Relaxed structures from a DFT study of Ga on P's site at the perfect screw dislocation in InP (F-43m)

They can include metastable forms and reference structures, such as a clean host or a free molecule. Learned potentials proposed many of the starting structures, and made any amorphous part.

The defect in the dipole's cell (GaIn288P287, charge +2), relaxed in r2SCAN:
576
Lattice="22.1075 -20.4519 2.0873 21.4886 20.4519 -2.0897 0 0 16.707" pbc="T T T"
In 31.323 10.644 -1.022
P 14.402 9.721 -0.805
P 28.904 9.831 -0.8
In 14.394 7.16 -0.712
P 19.253 6.376 -0.551
P 26.498 6.428 -0.616
P 21.652 9.804 -0.571
In 16.811 10.583 -0.638
In 24.061 10.676 -0.616
P 16.811 13.145 -0.597
In 26.465 14.107 -0.635
In 21.659 7.248 -0.532
P 24.054 13.234 -0.535
In 19.218 14.017 -0.503
P 19.192 16.574 -0.329
In 21.594 17.463 -0.312
In 42.369 0.422 0.034
P 21.488 20.008 -0.013
In 6.021 0.496 0.112
In 35.492 0.563 0.107
P 26.747 -3.798 0.4
In 14.697 -3.074 0.409
In 31.437 0.47 0.447
P 5.918 3.035 0.418
In 29.139 -2.91 0.525
In 37.485 3.82 0.471
P 12.346 -4.046 0.739
P 35.031 2.97 0.672
In 8.328 3.843 0.679
In 12.285 -6.563 0.82
P 8.331 6.412 0.782
P 31.638 -7.216 0.859
In 32.558 7.227 0.913
P 10.753 9.771 1.014
P 32.553 9.785 1.028
In 10.749 7.2 1.128
P 9.839 -7.251 1.187
In 34.048 -6.421 1.248
P 30.136 6.432 1.212
In 13.178 10.566 1.248
In 30.141 3.89 1.251
In 27.695 10.699 1.315
P 34.013 -3.786 1.375
P 13.231 2.888 1.374
P 15.619 6.334 1.41
P 27.698 13.26 1.416
P 11.148 -0.614 1.521
In 18.028 7.198 1.522
In 25.28 7.283 1.474
P 18.024 9.758 1.465
P 25.281 9.839 1.46
In 20.432 10.629 1.52
In 15.599 13.984 1.484
In 7.342 -2.878 1.568
P 27.751 3.004 1.595
In 15.628 3.775 1.573
P 22.875 6.408 1.562
P 20.422 13.186 1.584
In 22.83 14.061 1.573
P 4.944 -3.787 1.651
In 36.475 -3.061 1.657
P 20.493 2.968 1.723
In 22.888 3.854 1.708
P 22.793 16.615 1.758
In 27.737 0.45 1.922
P 25.364 -0.419 2.031
In 13.458 0.379 1.999
In 20.585 0.424 2.04
P 18.197 -0.466 2.1
In 2.383 0.455 2.09
P 36.37 -0.524 2.165
P 7.234 -0.357 2.177
In 38.802 0.401 2.172
P 20.807 -17.485 2.413
In 23.214 -16.599 2.418
P 23.099 -3.835 2.381
In 18.278 -3.013 2.378
In 25.493 -2.952 2.437
P 15.882 -3.893 2.523
P 38.672 2.938 2.526
In 4.721 3.873 2.524
P 23.184 -14.045 2.566
In 18.355 -13.237 2.61
In 25.593 -13.178 2.645
In 20.745 -9.816 2.613
P 20.73 -7.261 2.555
In 23.134 -6.388 2.563
P 15.933 -14.091 2.721
P 18.335 -10.685 2.669
P 25.591 -10.616 2.67
P 28.005 -7.183 2.719
In 15.893 -6.446 2.664
P 30.46 -3.763 2.699
In 11.036 -3.019 2.698
In 27.998 -9.747 2.814
P 9.554 3.121 2.839
In 13.487 -9.854 2.887
P 13.489 -7.302 2.923
In 30.422 -6.345 2.909
In 33.787 3.824 2.903
P 33.788 6.374 2.964
In 9.483 0.585 3.093
In 31.331 10.671 3.153
P 35.299 -7.321 3.311
In 8.627 -6.33 3.32
P 11.987 6.34 3.266
In 28.909 7.276 3.342
In 31.255 0.63 3.381
P 31.347 3.149 3.373
In 11.99 3.767 3.389
P 14.391 9.747 3.378
P 28.914 9.835 3.372
P 8.662 -3.757 3.521
P 26.501 6.432 3.55
In 14.398 7.183 3.469
In 16.805 10.593 3.541
In 26.461 14.097 3.535
In 32.811 -3.037 3.552
P 19.244 6.358 3.629
In 21.65 7.237 3.645
P 21.648 9.795 3.607
In 24.057 10.667 3.562
P 16.801 13.155 3.584
P 24.051 13.224 3.641
P 37.693 -3.909 3.729
P 16.852 2.921 3.712
In 26.512 3.881 3.67
In 19.21 14.024 3.68
In 3.708 -2.951 3.786
P 24.116 3.005 3.804
In 19.259 3.801 3.786
In 40.098 -3.029 3.862
P 19.177 16.58 3.858
In 21.58 17.468 3.875
P 29 -0.381 4.039
P 21.803 -0.443 4.135
In 16.892 0.383 4.127
In 24.173 0.462 4.097
P 14.455 -0.487 4.245
P 40.042 -0.482 4.189
P 3.532 -0.417 4.171
In 42.428 0.424 4.198
P 21.481 20.013 4.196
In 35.291 0.422 4.332
In 5.906 0.453 4.252
In 21.886 -2.987 4.447
P 24.426 -17.452 4.487
In 19.6 -16.634 4.531
P 19.493 -3.871 4.474
In 19.52 -6.423 4.641
P 26.733 -3.79 4.571
In 14.632 -3.031 4.584
P 5.944 3.016 4.597
P 19.563 -14.081 4.685
P 26.803 -14.023 4.739
In 21.974 -13.206 4.663
P 21.959 -10.649 4.705
In 24.369 -9.781 4.745
P 17.117 -7.295 4.737
P 24.358 -7.221 4.671
In 29.129 -2.906 4.658
P 32.995 -0.635 4.743
In 37.457 3.804 4.668
In 17.126 -9.847 4.773
In 26.764 -6.351 4.773
In 14.722 -13.258 4.853
In 29.212 -13.178 4.924
P 14.718 -10.712 4.933
P 29.209 -10.62 4.916
P 12.192 -3.776 4.888
P 35.05 2.921 4.881
In 8.327 3.958 4.901
P 31.638 -7.262 5.032
In 12.23 -6.368 4.989
P 8.317 6.492 4.972
In 31.63 -9.826 5.15
In 32.545 7.241 5.101
P 10.755 9.779 5.193
P 32.55 9.797 5.203
In 10.756 7.214 5.303
P 9.834 -7.216 5.366
In 34.081 -6.583 5.404
P 30.123 6.452 5.42
P 34.154 -4.059 5.478
In 30.087 3.906 5.519
In 13.178 10.567 5.458
In 27.686 10.695 5.484
P 13.214 2.827 5.587
P 15.611 6.315 5.589
P 18.02 9.754 5.641
P 25.279 9.827 5.634
P 27.682 13.249 5.592
In 7.363 -2.923 5.721
P 22.875 6.404 5.736
In 18.021 7.191 5.701
In 25.281 7.27 5.651
In 20.431 10.627 5.697
In 15.59 13.98 5.674
In 22.834 14.065 5.75
P 4.949 -3.802 5.824
In 36.502 -3.08 5.838
P 27.702 3.042 5.779
In 15.615 3.748 5.764
P 20.425 13.187 5.761
P 20.499 2.966 5.895
In 22.896 3.852 5.88
P 22.801 16.622 5.934
In 9.455 0.549 6.045
In 27.747 0.505 6.075
P 18.194 -0.478 6.196
P 25.372 -0.404 6.207
In 20.574 0.419 6.178
P 36.579 -0.545 6.26
P 7.113 -0.417 6.308
In 38.911 0.408 6.321
In 2.386 0.454 6.313
In 13.355 0.344 6.433
In 18.264 -3.021 6.536
P 20.817 -17.486 6.59
In 23.219 -16.603 6.591
P 23.101 -3.831 6.565
In 25.494 -2.939 6.613
P 23.188 -14.049 6.742
P 20.73 -7.258 6.74
In 23.135 -6.386 6.743
P 15.87 -3.905 6.655
P 38.698 2.934 6.696
In 4.72 3.873 6.677
In 18.351 -13.235 6.792
In 25.596 -13.18 6.823
P 25.583 -10.623 6.845
In 20.745 -9.814 6.795
In 15.891 -6.456 6.824
P 30.408 -3.821 6.825
P 15.939 -14.099 6.913
P 18.336 -10.681 6.855
P 27.984 -7.215 6.886
In 13.484 -9.85 7.026
In 27.994 -9.776 6.983
P 13.478 -7.297 7.02
P 32.949 -0.629 6.989
P 9.542 2.985 6.97
In 33.735 3.804 7.049
In 30.397 -6.384 7.061
In 11.042 -3.127 7.131
P 33.771 6.363 7.139
In 31.322 10.657 7.335
In 32.826 -3.156 7.428
P 11.971 6.338 7.441
P 35.292 -7.329 7.541
In 8.607 -6.351 7.51
P 31.323 3.028 7.55
In 11.941 3.77 7.543
In 28.886 7.316 7.521
P 11.15 -0.612 7.612
In 14.393 7.162 7.649
P 14.399 9.723 7.562
P 28.898 9.859 7.553
P 8.613 -3.794 7.734
P 26.494 6.432 7.736
In 16.808 10.588 7.722
In 24.067 10.672 7.738
In 26.469 14.1 7.718
P 19.258 6.373 7.805
In 21.665 7.243 7.824
P 21.657 9.8 7.784
P 16.802 13.15 7.767
P 24.057 13.229 7.819
P 37.681 -3.915 7.938
P 16.89 2.934 7.894
In 26.5 3.88 7.885
In 19.21 14.021 7.858
In 3.718 -2.941 7.96
P 24.103 3.004 7.99
In 19.286 3.821 7.962
P 19.174 16.577 8.039
In 40.078 -3.027 8.053
In 21.578 17.462 8.051
P 28.852 -0.435 8.204
In 35.144 0.353 8.198
P 21.757 -0.437 8.312
In 17.105 0.406 8.302
In 24.14 0.458 8.262
P 14.773 -0.53 8.397
P 40.009 -0.484 8.41
P 3.614 -0.403 8.365
In 42.391 0.421 8.404
In 31.164 0.588 8.37
P 21.469 20.006 8.375
In 6.018 0.495 8.473
P 19.471 -3.864 8.648
In 21.868 -2.982 8.62
P 24.424 -17.449 8.668
In 19.609 -16.626 8.708
P 26.722 -3.814 8.743
In 21.977 -13.207 8.837
P 24.352 -7.231 8.848
In 19.506 -6.419 8.818
In 14.7 -3.07 8.764
In 29.119 -2.935 8.799
P 5.918 3.035 8.776
In 37.417 3.762 8.811
P 19.569 -14.078 8.86
P 26.807 -14.021 8.918
P 21.96 -10.653 8.882
In 24.367 -9.788 8.923
P 17.099 -7.286 8.917
In 26.756 -6.369 8.94
In 14.702 -13.245 9.025
In 17.11 -9.843 8.952
P 35.009 2.838 8.993
In 8.329 3.845 9.035
In 29.21 -13.157 9.135
P 14.692 -10.686 9.109
P 29.212 -10.601 9.105
P 12.349 -4.041 9.093
P 8.332 6.414 9.138
P 31.63 -7.239 9.202
In 12.288 -6.557 9.175
In 31.639 -9.81 9.328
In 32.555 7.249 9.275
P 10.752 9.777 9.37
P 32.556 9.804 9.385
P 9.84 -7.24 9.541
In 10.749 7.206 9.484
In 34.036 -6.43 9.561
P 34.033 -3.845 9.615
In 30.117 3.988 9.643
P 30.117 6.512 9.588
In 13.172 10.587 9.61
P 13.233 2.891 9.729
In 27.698 10.699 9.682
P 15.621 6.337 9.769
In 25.287 7.281 9.836
P 18.026 9.758 9.82
P 25.286 9.837 9.816
P 27.701 13.26 9.773
In 15.58 14.003 9.838
In 7.343 -2.879 9.922
P 11.15 -0.611 9.874
In 15.63 3.776 9.93
P 22.882 6.404 9.92
In 18.031 7.198 9.877
In 20.435 10.627 9.873
P 20.423 13.185 9.937
In 22.832 14.058 9.927
P 4.946 -3.792 10.005
In 36.445 -3.033 10.002
P 27.746 3.02 9.954
P 20.501 2.966 10.083
In 22.898 3.849 10.073
P 22.793 16.612 10.111
In 27.67 0.459 10.276
P 36.277 -0.487 10.363
P 25.313 -0.42 10.391
In 13.46 0.382 10.354
In 20.596 0.423 10.409
P 18.205 -0.465 10.461
P 7.236 -0.358 10.534
In 38.709 0.394 10.463
In 2.368 0.451 10.462
P 23.089 -3.84 10.734
In 18.282 -3.013 10.735
P 20.816 -17.485 10.77
In 23.218 -16.598 10.774
In 25.48 -2.952 10.778
P 23.185 -14.045 10.922
P 20.725 -7.267 10.91
In 23.128 -6.393 10.916
P 15.885 -3.89 10.878
P 38.656 2.93 10.862
In 4.721 3.874 10.881
In 18.337 -13.254 10.962
In 25.593 -13.182 10.999
P 18.329 -10.697 11.023
P 25.584 -10.621 11.024
In 20.738 -9.823 10.968
In 15.896 -6.443 11.019
P 30.409 -3.799 10.996
P 15.923 -14.131 11.069
P 27.985 -7.198 11.065
In 11.039 -3.016 11.053
In 13.491 -9.846 11.242
In 27.991 -9.758 11.163
In 30.399 -6.37 11.236
In 31.201 0.637 11.22
P 9.555 3.124 11.194
In 33.782 3.797 11.165
P 13.492 -7.295 11.278
P 33.79 6.355 11.303
In 9.485 0.587 11.446
In 31.333 10.674 11.513
P 11.987 6.346 11.621
P 35.28 -7.295 11.663
In 8.63 -6.328 11.676
In 32.79 -3.117 11.702
P 31.357 3.127 11.688
In 11.99 3.771 11.744
In 28.915 7.284 11.736
P 14.388 9.761 11.735
P 28.916 9.842 11.748
In 14.397 7.192 11.824
P 8.665 -3.756 11.875
P 26.506 6.435 11.918
In 16.805 10.599 11.891
In 24.06 10.665 11.917
P 16.797 13.163 11.929
In 26.464 14.095 11.891
In 26.527 3.882 12.034
P 19.247 6.357 11.982
In 21.653 7.236 11.999
P 21.651 9.793 11.959
P 24.055 13.222 11.994
In 19.209 14.028 12.029
P 37.648 -3.881 12.093
In 3.707 -2.955 12.14
P 16.855 2.919 12.065
In 19.262 3.799 12.141
In 40.06 -3.019 12.221
P 24.13 3.005 12.172
P 19.168 16.587 12.203
In 21.576 17.468 12.223
P 29.044 -0.328 12.347
P 32.909 -0.679 12.546
P 39.924 -0.47 12.537
P 3.532 -0.421 12.53
P 21.823 -0.439 12.509
In 16.895 0.382 12.484
In 24.199 0.462 12.49
P 21.455 20.014 12.536
P 14.457 -0.486 12.6
In 35.224 0.419 12.559
In 42.345 0.416 12.562
In 5.906 0.453 12.608
P 24.425 -17.453 12.845
P 19.499 -3.871 12.831
In 21.893 -2.984 12.807
In 19.581 -16.64 12.874
P 26.727 -3.784 12.918
In 14.634 -3.031 12.939
In 29.099 -2.845 12.91
P 19.557 -14.087 13.035
In 21.967 -13.209 13.015
P 24.359 -7.218 13.025
In 19.522 -6.423 12.997
P 5.944 3.017 12.953
In 37.44 3.793 12.995
P 26.805 -14.021 13.094
P 21.958 -10.651 13.059
In 17.125 -9.851 13.125
In 24.367 -9.779 13.098
P 17.119 -7.298 13.092
In 26.764 -6.345 13.116
In 14.718 -13.268 13.189
P 12.194 -3.775 13.243
P 35.03 2.906 13.18
In 29.214 -13.173 13.279
P 14.719 -10.72 13.284
P 29.212 -10.612 13.27
In 12.232 -6.366 13.344
In 8.328 3.962 13.255
P 8.319 6.497 13.327
P 31.635 -7.239 13.379
In 32.552 7.22 13.44
In 31.632 -9.813 13.503
P 10.755 9.793 13.547
P 32.552 9.779 13.555
P 9.835 -7.214 13.724
In 10.758 7.223 13.657
In 34.074 -6.54 13.759
P 34.079 -3.973 13.813
P 30.149 6.383 13.787
In 13.175 10.59 13.811
P 13.213 2.826 13.939
In 30.146 3.812 13.863
P 15.611 6.314 13.937
In 27.686 10.696 13.851
In 18.02 7.191 14.049
In 25.279 7.272 14.01
P 18.022 9.755 13.987
P 25.278 9.828 13.993
In 20.432 10.627 14.045
P 27.681 13.25 13.953
In 15.595 13.977 14.024
In 7.367 -2.924 14.073
P 27.734 3.038 14.145
In 15.613 3.747 14.114
P 22.874 6.406 14.093
P 20.428 13.188 14.105
In 22.837 14.066 14.098
P 4.954 -3.804 14.175
In 36.459 -3.084 14.216
In 22.898 3.854 14.237
P 20.501 2.966 14.251
P 22.807 16.622 14.276
In 9.458 0.549 14.396
In 20.579 0.42 14.541
In 27.865 0.507 14.451
P 18.198 -0.479 14.553
P 25.463 -0.388 14.588
P 36.344 -0.518 14.656
P 7.119 -0.418 14.659
In 38.786 0.39 14.689
In 2.367 0.454 14.659
Ga 32.434 -0.682 14.794
In 13.352 0.343 14.785
P 20.797 -17.489 14.938
In 23.205 -16.608 14.943
P 23.12 -3.823 14.923
In 18.266 -3.022 14.891
P 15.872 -3.907 15.009
In 25.514 -2.925 14.974
P 38.668 2.929 15.043
In 4.716 3.874 15.029
P 23.185 -14.051 15.094
In 18.346 -13.24 15.142
In 20.745 -9.813 15.149
P 20.737 -7.255 15.095
In 23.142 -6.379 15.099
In 25.594 -13.177 15.176
P 18.336 -10.685 15.208
P 25.587 -10.615 15.199
P 27.986 -7.194 15.241
In 15.891 -6.46 15.177
P 30.366 -3.77 15.182
P 15.933 -14.109 15.257
In 28.001 -9.767 15.337
P 9.543 2.985 15.322
In 33.754 3.783 15.348
In 13.483 -9.858 15.375
P 13.478 -7.304 15.373
In 30.405 -6.388 15.418
In 11.041 -3.128 15.485
P 33.777 6.342 15.485
P 11.972 6.338 15.791
P 35.28 -7.291 15.899
In 8.607 -6.352 15.867
In 32.775 -3.397 15.893
P 31.413 2.833 15.891
In 11.941 3.77 15.894
In 28.903 7.281 15.866
P 11.148 -0.613 15.966
P 8.613 -3.795 16.088
P 16.886 2.932 16.244
In 26.506 3.876 16.233
P 37.68 -3.91 16.284
In 3.723 -2.938 16.306
P 24.11 3.003 16.343
In 19.279 3.823 16.311
In 40.087 -3.024 16.405
P 29.061 -0.402 16.604
In 24.173 0.457 16.618
P 14.768 -0.534 16.749
P 39.969 -0.479 16.749
P 3.618 -0.4 16.7
P 21.781 -0.432 16.666
In 17.097 0.405 16.651
P 24.417 -17.449 17.018
P 19.478 -3.862 17.002
In 21.876 -2.978 16.975
In 19.595 -16.637 17.056
P 19.563 -14.085 17.211
In 21.974 -13.21 17.189
P 21.964 -10.653 17.234
P 24.365 -7.223 17.203
In 19.508 -6.417 17.171
P 26.807 -14.018 17.27
In 17.109 -9.844 17.303
In 24.372 -9.782 17.278
P 17.1 -7.287 17.27
In 26.77 -6.356 17.308
In 14.704 -13.25 17.367
In 29.21 -13.151 17.488
P 14.691 -10.692 17.46
P 29.216 -10.591 17.46
In 31.643 -9.8 17.686
